Relaxed structures from a DFT study of an N dangling bond (backed by two Ga and one Al) near the interface of Si3N4 on the polar faces of Al0.25Ga0.75N

They can include metastable forms and reference structures, such as a clean host or a free molecule. Learned potentials proposed many of the starting structures, and made any amorphous part.

A reaction's end (Al20Ga55H22N146Si50, net moment 1 μB), relaxed in r2SCAN:
293
Lattice="11.4786 0 0 -0.4415 11.4701 0 -0.3003 -0.2072 23.7841" pbc="T T T"
N 10.208 1.189 0.444
N 0.044 6.615 0.536
N 7.532 10.414 0.534
N 9.164 4.406 0.684
N 6.973 1.994 0.782
N 3.807 2.707 0.844
N 0.74 3.515 0.837
N 6.075 5.019 0.772
N 2.11 8.889 0.845
N 10.58 9.661 0.796
N 4.262 11.079 0.791
N 1.635 0.403 0.944
N 3.094 5.798 0.939
N 8.312 7.333 0.913
N 5.211 8.047 0.9
Ga 6.603 0.217 1.24
Ga 8.725 2.485 1.214
Al 9.216 10.954 1.22
Al 0.402 1.664 1.342
Ga 10.16 7.827 1.338
Ga 5.663 3.167 1.407
Ga 10.942 4.855 1.403
Al 4.755 6.27 1.444
Ga 1.791 7.041 1.377
Ga 6.997 8.709 1.358
Al 0.846 10.184 1.438
Ga 3.352 0.891 1.461
Ga 2.567 4.095 1.461
Ga 7.815 5.545 1.473
Ga 3.886 9.33 1.505
N 8.788 2.51 3.227
N 9.21 10.923 3.152
N 6.541 0.174 3.251
N 0.353 1.746 3.259
N 10.956 4.84 3.311
N 10.1 7.837 3.277
N 6.949 8.628 3.318
N 0.856 10.072 3.333
N 3.484 0.952 3.396
N 5.649 3.31 3.358
N 2.566 4.054 3.406
N 7.814 5.535 3.38
N 4.819 6.321 3.364
N 1.728 7.108 3.37
N 3.885 9.316 3.421
Ga 1.678 0.443 3.926
Ga 10.085 1.226 3.905
Ga 6.991 1.979 3.871
Ga 9.194 4.274 3.949
Al 3.037 5.827 3.925
Ga 8.308 7.355 3.929
Ga 10.531 9.651 3.905
Ga 7.446 10.422 3.91
Ga 3.892 2.751 3.992
Ga 0.795 3.51 3.963
Al 6.075 5.045 3.973
Ga -0.039 6.602 3.991
Al 5.229 8.081 3.964
Al 2.132 8.85 4
Ga 4.365 11.141 3.991
N 2.992 5.842 5.848
N 1.687 0.456 5.893
N 10.089 1.218 5.865
N 6.98 1.943 5.861
N 3.887 2.748 5.931
N 0.767 3.54 5.917
N 9.245 4.294 5.896
N 6.098 5.036 5.855
N -0.039 6.555 5.938
N 8.323 7.363 5.875
N 5.199 8.128 5.855
N 2.159 8.847 5.897
N 10.525 9.65 5.858
N 7.417 10.449 5.875
N 4.374 11.127 5.953
Al 6.546 0.206 6.508
Ga 0.373 1.732 6.549
Ga 8.75 2.488 6.49
Ga 5.669 3.247 6.519
Ga 2.563 4.049 6.523
Al 10.974 4.797 6.519
Ga 7.866 5.559 6.48
Ga 4.772 6.323 6.505
Al 1.714 7.092 6.492
Ga 10.099 7.872 6.513
Ga 6.973 8.644 6.486
Al 3.898 9.363 6.499
Ga 0.822 10.14 6.541
Ga 9.199 10.911 6.522
Ga 3.454 0.955 6.551
N 6.534 0.212 8.416
N 8.749 2.499 8.438
N 10.984 4.79 8.415
N 7.821 5.556 8.42
N 1.719 7.093 8.38
N 6.94 8.626 8.433
N 3.92 9.328 8.396
N 3.419 0.995 8.516
N 0.409 1.698 8.521
N 5.629 3.28 8.481
N 2.605 4.005 8.483
N 4.822 6.317 8.467
N 10.096 7.909 8.458
N 0.838 10.187 8.514
N 9.203 10.912 8.477
Ga 9.189 4.31 9.02
Al 6.101 5.032 9.042
Ga -0.049 6.604 9.024
Ga 8.307 7.36 9.01
Al 5.218 8.091 9.023
Ga 10.078 1.233 9.101
Ga 6.975 1.993 9.084
Al 3.894 2.753 9.095
Ga 0.835 3.516 9.129
Ga 3.017 5.814 9.089
Ga 2.151 8.857 9.104
Ga 7.421 10.407 9.077
Ga 4.308 11.131 9.058
Al 1.712 0.451 9.159
Ga 10.55 9.69 9.181
N 9.184 4.315 10.947
N 6.12 5.003 10.941
N -0.028 6.646 10.948
N 8.334 7.384 10.921
N 5.205 8.09 10.913
N 10.059 1.297 11.047
N 3.896 2.764 10.996
N 2.96 5.844 11.038
N 7.423 10.412 11.041
N 4.26 11.049 11.002
N 1.679 0.454 11.084
N 7.032 1.979 11.059
N 0.811 3.497 11.13
N 2.175 8.807 11.076
N 10.549 9.754 11.204
Ga 10.957 4.869 11.523
Ga 6.458 0.167 11.598
Al 0.345 1.706 11.648
Al 8.777 2.581 11.576
Ga 5.662 3.228 11.627
Ga 7.852 5.625 11.585
Ga 4.779 6.278 11.563
Ga 10.086 7.903 11.608
Ga 6.975 8.598 11.567
Al 3.923 9.269 11.607
Ga 3.467 0.967 11.707
Al 1.662 7.073 11.676
Ga 2.6 4.058 11.78
Ga 9.122 11.027 11.754
Ga 0.936 10.118 11.862
H 0.218 1.51 13.226
H 3.694 1.116 13.283
N 6.091 0.011 13.434
N 8.929 2.95 13.384
N 10.78 5.208 13.451
N 8.063 5.783 13.504
N 5.006 6.124 13.464
N 9.978 7.827 13.507
N 6.971 8.3 13.459
N 1.383 7.154 13.55
N 4.05 8.7 13.563
N 5.572 3.144 13.727
N 2.952 4.283 13.656
N 9.012 -0.002 13.807
N 1.563 9.833 13.813
H 6.547 3.395 13.937
H -0.027 4.542 13.869
Si 9.135 4.573 13.935
Si 8.38 7.43 14.025
H 4.247 9.637 13.954
Si -0.226 6.847 14.119
Si 5.485 7.634 14.063
Si 4.555 4.664 14.213
H 0.439 2.658 14.293
Si 2.374 8.347 14.32
H 9.317 10.977 14.356
Si 5.61 1.347 14.464
Si 6.951 11.179 14.505
Si 8.832 1.724 14.564
N 0.547 3.397 15.001
Si 2.171 3.903 15.118
Si 0.884 10.608 15.105
N 7.26 1.389 15.159
N 1.519 0.81 15.37
N 10.658 10.656 15.53
N 9.194 4.326 15.603
N 3.369 2.743 15.707
N 8.447 7.875 15.741
N 4.66 0.471 15.787
N 10.09 1.844 15.765
N 5.687 7.676 15.78
N 6.588 10.193 15.828
N 4.708 4.842 15.946
N -0.396 6.795 15.874
Si 10.61 3.465 16.024
N 2.797 8.049 16.012
Si -0.107 0.815 16.134
Si 3.018 1.181 16.138
H 9.035 5.121 16.208
N 1.947 5.254 16.25
Si 7.027 8.611 16.361
N 1.267 10.027 16.745
Si 4.541 3.349 16.837
Si 9.797 7.594 16.759
Si 4.359 7.939 16.763
Si 5.267 10.873 16.817
H 6.435 2.073 16.957
Si 0.495 5.754 17.002
Si 3.441 5.398 17.057
Si -0.383 10.207 17.151
N 4.224 9.584 17.397
N 11.062 4.214 17.469
Si 2.491 9.175 17.453
N 5.694 2.375 17.596
H 6.781 6.073 17.725
N 2.577 1.356 17.78
N 10.292 8.923 17.804
N -0.157 0.325 17.86
N 9.382 6.444 17.953
N 4.046 6.703 17.962
N 6.827 0.116 18.103
N 3.499 4.008 18.058
N 7.055 8.794 18.088
H 2.005 0.628 18.181
H 8.761 2.137 18.425
N 0.601 6.744 18.441
Si 7.909 6.011 18.664
Si 2.683 2.728 18.787
Si 10.043 3.893 18.906
Si 7.331 10.371 18.883
Si 5.861 1.282 19.035
N 9.616 2.213 18.973
N 8.34 4.446 19.205
Si 10.567 6.51 19.221
N 2.072 8.858 19.185
Si 10.346 0.695 19.277
N 8.972 10.686 19.372
Si 10.088 9.316 19.501
Si 4.263 6.284 19.685
Si 6.488 8.164 19.657
N 1.334 3.041 19.834
Si 1.599 7.275 19.791
N 4.962 -0.095 19.851
N 3.866 2.258 19.927
N 10.923 4.975 19.935
N 5.416 4.898 20.052
N 2.554 5.865 20.133
N 7.484 6.868 20.139
N 4.867 7.921 20.147
N 9.899 7.775 20.17
N 2.111 0.327 20.341
N 6.414 2.463 20.258
Si 7.105 4.041 20.305
N 6.67 9.741 20.364
Si 1.677 10.068 20.434
Si 1.131 4.661 20.467
N -0.064 9.895 20.481
Si 4.892 3.349 20.624
Si 3.745 0.716 20.656
Si 4.779 9.731 20.704
Si 1.107 1.605 20.9
N 10.969 0.973 20.984
H -0.418 10.729 20.971
Si 8.715 7.314 21.288
H 7.716 0.873 21.395
N 0.695 7.368 21.416
H 0.16 8.237 21.38
N 3.052 9.86 21.54
N 8.337 0.349 22.018
N 7.342 4.317 22.042
N 0.775 4.827 22.182
N 9.543 6.033 22.224
N 8.246 8.737 22.222
N 4.003 0.918 22.338
N 4.473 3.597 22.271
N 5.385 10.104 22.331
Si 7.134 10.182 22.301
Si 9.77 1.28 22.386
N 1.637 2.287 22.399
N 10.098 3.054 22.382
H 5.947 6.782 22.441
Si -0.15 6.238 22.504
H 6.244 7.495 22.453
Si 8.946 4.395 22.7
Si 5.728 4.707 22.801
Si 3.914 10.795 22.834
Si 3.376 2.385 22.913
Si 0.355 3.352 22.898
H 8.731 8.704 23.106
H 1.885 8.67 23.607
H 10.427 9.476 23.568
H 7.967 7.06 23.685
H 4.858 7.896 23.666

A reaction's end (Al20Ga55H22N146Si50, net moment 1 μB), relaxed in r2SCAN:
293
Lattice="11.4786 0 0 -0.4415 11.4701 0 -0.3003 -0.2072 23.7841" pbc="T T T"
H 7.228 10.374 0.025
N 0.026 6.616 0.531
N 10.08 1.229 0.725
N 9.152 4.394 0.689
N 6.949 1.974 0.802
N 3.799 2.706 0.818
N 0.738 3.497 0.829
N 6.068 5.015 0.768
N 10.52 9.693 0.847
N 4.274 11.07 0.769
N 3.077 5.793 0.944
N 8.281 7.346 0.92
N 5.208 8.03 0.905
N 2.084 8.896 0.855
N 1.594 0.412 0.982
N 7.441 10.402 1.012
Ga 8.702 2.468 1.307
Ga 10.136 7.835 1.335
Ga 6.503 0.275 1.443
Ga 3.321 0.893 1.438
Al 0.337 1.664 1.387
Ga 5.648 3.175 1.403
Ga 10.934 4.835 1.396
Ga 1.771 7.037 1.378
Al 9.204 10.999 1.402
Ga 2.546 4.081 1.45
Ga 7.815 5.536 1.468
Al 4.737 6.253 1.451
Ga 6.95 8.616 1.537
Ga 3.868 9.325 1.495
Al 0.813 10.19 1.461
N 0.336 1.749 3.31
N 8.739 2.518 3.318
N 10.94 4.831 3.312
N 10.08 7.83 3.286
N 9.191 10.908 3.296
N 6.5 0.194 3.386
N 3.468 0.947 3.386
N 5.628 3.314 3.363
N 2.55 4.047 3.402
N 7.799 5.536 3.383
N 4.8 6.317 3.371
N 1.712 7.102 3.373
N 6.922 8.598 3.443
N 3.872 9.31 3.42
N 0.836 10.065 3.355
Ga 1.661 0.443 3.934
Al 3.018 5.816 3.924
Ga 10.065 1.239 3.957
Ga 6.96 2.007 3.956
Ga 3.873 2.746 3.993
Ga 0.783 3.509 3.978
Ga 9.178 4.279 3.975
Al 6.06 5.045 3.981
Ga -0.055 6.592 3.991
Ga 8.307 7.332 3.978
Al 5.191 8.066 4.013
Al 2.116 8.843 4.006
Ga 10.522 9.633 3.956
Ga 7.42 10.416 3.992
Ga 4.316 11.135 4.04
N 2.979 5.833 5.85
N 1.675 0.45 5.905
N 10.076 1.218 5.912
N 6.959 1.946 5.923
N 3.873 2.741 5.935
N 0.756 3.538 5.932
N 9.235 4.297 5.921
N 6.086 5.033 5.864
N -0.05 6.548 5.942
N 8.317 7.352 5.912
N 5.172 8.119 5.892
N 2.147 8.84 5.904
N 10.519 9.637 5.9
N 7.396 10.443 5.938
N 4.346 11.118 5.99
Al 6.523 0.202 6.543
Ga 8.739 2.49 6.518
Ga 5.645 3.25 6.542
Ga 2.55 4.042 6.528
Al 10.966 4.794 6.532
Ga 7.853 5.55 6.502
Ga 4.754 6.31 6.519
Al 1.703 7.084 6.492
Ga 10.095 7.86 6.539
Ga 6.956 8.631 6.511
Al 3.876 9.355 6.527
Ga 9.19 10.906 6.548
Ga 3.433 0.955 6.57
Ga 0.365 1.729 6.564
Ga 0.816 10.135 6.557
N 6.52 0.205 8.443
N 10.98 4.783 8.425
N 7.811 5.547 8.435
N 1.713 7.085 8.38
N 3.91 9.319 8.415
N 3.409 0.992 8.532
N 0.405 1.692 8.536
N 8.742 2.494 8.46
N 5.615 3.277 8.497
N 2.598 3.997 8.488
N 4.813 6.307 8.476
N 10.093 7.899 8.478
N 6.932 8.614 8.451
N 0.835 10.182 8.529
N 9.198 10.904 8.498
Ga 9.185 4.305 9.027
Ga -0.05 6.593 9.029
Ga 8.302 7.35 9.018
Al 5.21 8.081 9.03
Ga 10.074 1.227 9.109
Ga 6.966 1.989 9.091
Al 3.884 2.747 9.106
Ga 0.829 3.508 9.135
Al 6.094 5.025 9.05
Ga 3.008 5.805 9.088
Ga 2.143 8.846 9.11
Ga 7.414 10.398 9.083
Ga 4.294 11.124 9.069
Al 1.705 0.445 9.174
Ga 10.547 9.684 9.189
N 9.185 4.309 10.948
N 6.121 4.994 10.942
N -0.023 6.635 10.949
N 8.336 7.373 10.924
N 5.205 8.081 10.914
N 3.893 2.756 11.003
N 2.959 5.834 11.034
N 7.423 10.403 11.042
N 4.252 11.04 11.008
N 1.679 0.448 11.1
N 10.059 1.289 11.052
N 7.029 1.972 11.059
N 0.811 3.489 11.134
N 2.175 8.794 11.073
N 10.552 9.747 11.207
Ga 10.958 4.859 11.521
Ga 4.777 6.268 11.548
Ga 6.457 0.158 11.583
Al 8.775 2.574 11.567
Ga 5.662 3.221 11.624
Ga 7.852 5.613 11.581
Ga 10.092 7.894 11.597
Ga 6.977 8.591 11.559
Al 3.921 9.259 11.604
Ga 3.469 0.961 11.714
Al 0.341 1.701 11.653
Al 1.665 7.061 11.67
Ga 2.599 4.051 11.778
Ga 9.123 11.018 11.751
Ga 0.94 10.105 11.857
H 0.208 1.516 13.231
H 3.735 1.125 13.29
N 6.093 -0.001 13.415
N 8.925 2.947 13.37
N 10.788 5.194 13.448
N 5.014 6.109 13.441
N 6.983 8.284 13.447
N 8.07 5.768 13.497
N 1.396 7.138 13.543
N 9.993 7.811 13.49
N 4.064 8.682 13.55
N 2.962 4.278 13.646
N 5.583 3.138 13.714
N 9.019 -0.01 13.784
N 1.602 9.817 13.785
H 6.558 3.386 13.921
H -0.017 4.53 13.862
Si 9.141 4.56 13.928
H 4.261 9.619 13.942
Si 8.396 7.412 13.999
Si 5.494 7.616 14.034
Si -0.213 6.834 14.106
Si 4.568 4.655 14.195
H 0.459 2.662 14.275
Si 2.391 8.328 14.303
H 9.327 10.967 14.329
Si 5.608 1.339 14.434
Si 8.838 1.717 14.54
Si 6.959 11.178 14.473
N 0.568 3.389 14.996
N 7.264 1.38 15.132
Si 2.189 3.902 15.11
Si 0.924 10.598 15.068
N 1.552 0.801 15.323
N 10.693 10.637 15.457
N 9.202 4.31 15.597
N 10.111 1.836 15.715
N 3.392 2.745 15.693
N 5.691 7.655 15.747
N 8.466 7.854 15.707
N 4.666 0.465 15.759
N 6.594 10.177 15.783
N 4.733 4.845 15.923
N -0.377 6.789 15.858
Si 10.626 3.454 16.01
N 2.811 8.038 15.998
Si -0.084 0.803 16.056
Si 3.034 1.182 16.115
H 9.055 5.113 16.194
N 1.97 5.254 16.239
Si 7.037 8.588 16.283
Si 9.812 7.584 16.734
Si 4.374 7.934 16.739
N 1.289 10.02 16.716
Si 4.571 3.353 16.815
Si 5.27 10.867 16.768
H 6.449 2.06 16.91
Si 3.469 5.4 17.035
Si 0.516 5.753 16.988
Si -0.369 10.2 17.089
N 11.082 4.226 17.444
Si 2.506 9.168 17.434
N 4.243 9.579 17.373
N 5.726 2.375 17.563
H 6.802 6.06 17.692
N -0.145 0.32 17.764
N 2.59 1.364 17.755
N 10.309 8.923 17.763
N 9.398 6.443 17.937
N 4.072 6.705 17.945
N 6.843 0.12 18.025
N 3.537 4.016 18.036
N 7.08 8.769 17.999
H 2.024 0.636 18.163
H 8.735 2.181 18.297
N 0.617 6.75 18.428
Si 7.926 5.997 18.636
Si 7.384 10.37 18.715
N 9.603 2.226 18.824
Si 2.713 2.742 18.757
Si 10.056 3.895 18.87
Si 5.907 1.289 19.003
Si 10.364 0.733 19.156
N 8.358 4.45 19.204
Si 10.583 6.508 19.207
N 2.109 8.853 19.178
N 8.989 10.694 19.303
Si 10.123 9.323 19.462
Si 6.496 8.141 19.55
Si 4.279 6.274 19.666
N 4.995 -0.089 19.81
N 1.369 3.065 19.788
Si 1.613 7.273 19.783
N 3.881 2.273 19.91
N 10.935 4.971 19.915
N 5.435 4.906 20.019
N 2.575 5.872 20.125
N 7.49 6.878 20.098
N 9.909 7.786 20.15
N 4.898 7.933 20.118
N 6.421 2.474 20.231
N 6.679 9.749 20.173
N 2.168 0.321 20.319
Si 7.123 4.037 20.298
N -0.035 9.907 20.447
Si 1.711 10.072 20.418
Si 1.142 4.656 20.461
Si 3.789 0.734 20.63
Si 4.909 3.366 20.603
Si 4.757 9.728 20.649
N 11.013 1.014 20.76
Si 1.134 1.612 20.819
H -0.378 10.79 20.862
Si 8.721 7.293 21.257
N 0.701 7.36 21.406
H 0.165 8.227 21.374
N 3.126 9.866 21.53
Si 7.205 10.197 21.75
N 7.342 4.319 22.038
N 8.417 0.262 22.062
N 8.185 8.752 22.134
N 0.767 4.805 22.175
N 9.538 6.022 22.207
N 4.067 0.941 22.311
N 1.662 2.28 22.343
N 4.491 3.639 22.251
N 5.517 10.159 22.25
H 7.66 0.867 22.408
Si 9.985 1.143 22.404
N 10.11 2.999 22.39
H 5.465 6.131 22.398
Si -0.153 6.221 22.496
Si 8.952 4.347 22.7
Si 5.751 4.736 22.798
Si 4.022 10.831 22.807
Si 3.394 2.404 22.879
Si 0.35 3.304 22.881
H 8.699 8.864 22.999
H 1.85 8.683 23.617
H 10.356 9.595 23.621
H 7.888 7.133 23.692
H 4.927 7.872 23.667

A reaction's end (Al20Ga55H22N146Si50, net moment 1 μB), relaxed in HSE06:
293
Lattice="11.4786 0 0 -0.4415 11.4701 0 -0.3003 -0.2072 23.7841" pbc="T T T"
N 10.218 1.206 0.455
N 0.043 6.628 0.526
N 7.544 10.427 0.569
N 9.163 4.422 0.681
N 6.981 2.001 0.811
N 3.813 2.712 0.843
N 0.743 3.528 0.834
N 6.076 5.022 0.769
N 2.116 8.897 0.845
N 10.58 9.674 0.794
N 4.275 11.079 0.792
N 8.317 7.362 0.891
N 5.217 8.053 0.916
N 1.642 0.414 0.958
N 3.097 5.806 0.957
Ga 8.736 2.497 1.221
Al 9.243 10.964 1.24
Ga 6.591 0.236 1.273
Al 0.412 1.677 1.348
Ga 10.155 7.853 1.322
Ga 5.667 3.18 1.413
Ga 10.946 4.871 1.394
Ga 1.789 7.051 1.374
Ga 7.002 8.706 1.377
Al 0.844 10.191 1.426
Ga 3.361 0.896 1.461
Ga 2.57 4.099 1.46
Ga 7.815 5.568 1.454
Al 4.758 6.273 1.454
Ga 3.887 9.333 1.511
N 8.796 2.519 3.231
N 9.216 10.932 3.164
N 6.547 0.18 3.266
N 0.36 1.756 3.264
N 10.96 4.849 3.304
N 10.103 7.843 3.272
N 6.957 8.637 3.326
N 0.859 10.077 3.328
N 3.494 0.958 3.396
N 5.655 3.318 3.361
N 2.57 4.058 3.406
N 7.819 5.549 3.366
N 4.826 6.328 3.369
N 1.73 7.114 3.368
N 3.891 9.322 3.425
Ga 1.686 0.447 3.918
Ga 10.093 1.236 3.908
Ga 6.999 1.99 3.874
Ga 9.199 4.286 3.944
Al 3.04 5.833 3.919
Ga 8.316 7.361 3.932
Ga 10.538 9.652 3.905
Ga 7.453 10.43 3.921
Ga 3.898 2.758 3.994
Ga 0.798 3.521 3.962
Al 6.083 5.053 3.973
Ga -0.037 6.609 3.987
Al 5.233 8.088 3.969
Al 2.136 8.854 3.999
Ga 4.368 11.145 4
N 2.999 5.845 5.845
N 1.694 0.459 5.888
N 10.096 1.222 5.867
N 6.987 1.947 5.863
N 3.893 2.751 5.931
N 0.773 3.545 5.915
N 9.25 4.299 5.891
N 6.106 5.041 5.855
N -0.035 6.56 5.935
N 8.329 7.367 5.876
N 5.207 8.131 5.858
N 2.164 8.851 5.896
N 10.531 9.653 5.859
N 7.424 10.452 5.88
N 4.38 11.131 5.957
Al 6.553 0.21 6.511
Ga 0.381 1.736 6.546
Ga 8.757 2.493 6.49
Ga 5.674 3.252 6.518
Ga 2.569 4.053 6.52
Al 10.98 4.801 6.517
Ga 7.873 5.564 6.481
Ga 4.777 6.326 6.501
Al 1.721 7.094 6.488
Ga 10.105 7.876 6.515
Ga 6.978 8.648 6.489
Al 3.904 9.365 6.499
Ga 0.828 10.145 6.538
Ga 9.207 10.916 6.524
Ga 3.459 0.959 6.551
N 6.542 0.213 8.418
N 8.757 2.5 8.436
N 10.991 4.79 8.413
N 7.828 5.556 8.42
N 1.726 7.093 8.377
N 6.947 8.627 8.434
N 3.927 9.328 8.395
N 3.427 0.996 8.515
N 0.415 1.699 8.517
N 5.636 3.281 8.479
N 2.612 4.008 8.479
N 4.828 6.317 8.463
N 10.102 7.91 8.459
N 0.844 10.187 8.51
N 9.21 10.913 8.478
Ga 9.196 4.309 9.018
Al 6.107 5.033 9.041
Ga -0.041 6.604 9.02
Ga 8.313 7.359 9.011
Al 5.225 8.09 9.022
Ga 10.086 1.234 9.098
Ga 6.983 1.995 9.083
Al 3.901 2.755 9.093
Ga 0.843 3.515 9.124
Ga 3.024 5.815 9.087
Ga 2.158 8.857 9.099
Ga 7.427 10.408 9.079
Ga 4.316 11.13 9.056
Al 1.718 0.451 9.155
Ga 10.557 9.691 9.181
N 9.193 4.312 10.945
N 6.128 5 10.94
N -0.02 6.643 10.945
N 8.342 7.38 10.92
N 5.213 8.084 10.912
N 10.067 1.294 11.043
N 3.904 2.763 10.994
N 2.967 5.842 11.036
N 7.43 10.409 11.043
N 4.27 11.044 10.999
N 1.686 0.449 11.078
N 7.039 1.977 11.055
N 0.82 3.497 11.122
N 2.18 8.806 11.07
N 10.555 9.752 11.203
Ga 10.967 4.865 11.521
Ga 6.467 0.165 11.599
Al 0.354 1.706 11.637
Al 8.786 2.578 11.573
Ga 5.67 3.225 11.623
Ga 7.861 5.62 11.581
Ga 4.785 6.272 11.562
Ga 10.095 7.899 11.606
Ga 6.983 8.594 11.567
Al 3.928 9.262 11.6
Ga 3.474 0.963 11.697
Al 1.668 7.072 11.673
Ga 2.607 4.056 11.778
Ga 9.13 11.026 11.75
Ga 0.943 10.116 11.859
H 0.238 1.509 13.216
H 3.693 1.108 13.278
N 6.104 0.023 13.435
N 8.94 2.945 13.381
N 10.795 5.199 13.45
N 8.078 5.771 13.498
N 5.016 6.106 13.462
N 1.387 7.155 13.548
N 9.984 7.814 13.502
N 6.977 8.281 13.456
N 4.056 8.687 13.558
N 5.578 3.135 13.732
N 2.957 4.277 13.657
N 9.021 0.002 13.81
N 1.57 9.829 13.811
H 6.549 3.389 13.939
H -0.017 4.535 13.872
Si 9.152 4.565 13.928
H 4.258 9.62 13.947
Si 8.388 7.415 14.021
Si -0.22 6.84 14.116
Si 5.49 7.618 14.056
Si 4.557 4.65 14.216
H 0.456 2.651 14.307
Si 2.38 8.345 14.316
H 9.323 10.984 14.36
Si 5.624 1.351 14.47
Si 6.96 11.187 14.506
Si 8.847 1.724 14.566
N 0.561 3.392 15.008
Si 2.183 3.904 15.124
Si 0.897 10.604 15.107
N 7.273 1.389 15.163
N 1.532 0.806 15.373
N 10.674 10.657 15.531
N 9.208 4.318 15.595
N 3.38 2.742 15.705
N 8.456 7.862 15.733
N 4.674 0.477 15.786
N 10.108 1.842 15.762
N 5.693 7.667 15.77
N 6.596 10.188 15.819
N 4.707 4.835 15.949
N -0.391 6.788 15.87
Si 10.622 3.462 16.023
N 2.806 8.049 16.008
Si -0.09 0.813 16.134
Si 3.031 1.18 16.138
H 9.045 5.11 16.2
N 1.949 5.251 16.255
Si 7.034 8.603 16.34
N 1.279 10.023 16.744
Si 4.545 3.342 16.842
Si 9.805 7.589 16.757
Si 4.369 7.935 16.757
Si 5.28 10.87 16.812
H 6.434 2.06 16.958
Si 0.492 5.75 17.003
Si 3.443 5.392 17.057
Si -0.37 10.206 17.151
Si 2.505 9.169 17.445
N 4.234 9.58 17.385
N 11.063 4.218 17.469
N 5.696 2.363 17.597
H 6.797 6.071 17.727
N 2.581 1.355 17.777
N 10.301 8.92 17.798
N -0.144 0.322 17.859
N 9.397 6.439 17.954
N 4.049 6.7 17.956
N 6.83 0.109 18.098
N 3.504 4.003 18.06
N 7.072 8.779 18.064
H 2.005 0.629 18.173
N 0.606 6.744 18.438
H 8.761 2.143 18.462
Si 7.928 6.007 18.665
Si 2.698 2.719 18.791
Si 10.052 3.899 18.905
Si 7.343 10.358 18.862
Si 5.869 1.283 19.039
N 9.638 2.217 18.97
N 8.351 4.444 19.214
Si 10.576 6.515 19.226
N 2.09 8.851 19.179
Si 10.359 0.696 19.276
N 8.98 10.69 19.36
Si 10.098 9.323 19.493
Si 6.494 8.14 19.628
Si 4.271 6.273 19.675
N 1.355 3.04 19.843
Si 1.607 7.271 19.78
N 4.994 -0.097 19.862
N 3.891 2.233 19.915
N 10.935 4.978 19.936
N 5.416 4.876 20.028
N 2.559 5.862 20.127
N 7.493 6.854 20.135
N 4.881 7.904 20.145
N 9.9 7.787 20.168
N 2.125 0.323 20.343
N 6.433 2.469 20.259
Si 7.093 4.066 20.301
N 6.675 9.709 20.322
Si 1.703 10.062 20.424
Si 1.142 4.666 20.465
N -0.042 9.898 20.46
Si 4.907 3.33 20.62
Si 3.761 0.696 20.662
Si 4.835 9.738 20.713
Si 1.12 1.604 20.903
N 10.977 0.977 20.992
H -0.396 10.718 20.965
Si 8.711 7.348 21.286
H 0.157 8.233 21.346
N 0.692 7.366 21.393
H 7.7 0.881 21.457
N 3.097 9.871 21.528
N 7.316 4.362 22.047
N 8.342 0.376 22.069
N 8.216 8.843 22.094
N 0.774 4.835 22.178
N 9.534 6.058 22.222
N 3.995 0.912 22.345
N 4.486 3.562 22.266
N 5.431 10.146 22.337
Si 9.786 1.298 22.397
N 1.638 2.293 22.403
N 10.09 3.07 22.387
H 5.165 5.965 22.37
H 6.027 7.21 22.401
Si -0.155 6.246 22.491
H 6.427 7.817 22.542
Si 7.172 10.242 22.478
Si 8.932 4.418 22.701
Si 5.705 4.682 22.809
Si 3.94 10.803 22.832
Si 3.378 2.381 22.912
Si 0.354 3.361 22.895
H 1.891 8.681 23.609
H 10.322 9.463 23.557
H 7.996 7.136 23.662
H 4.874 7.889 23.684
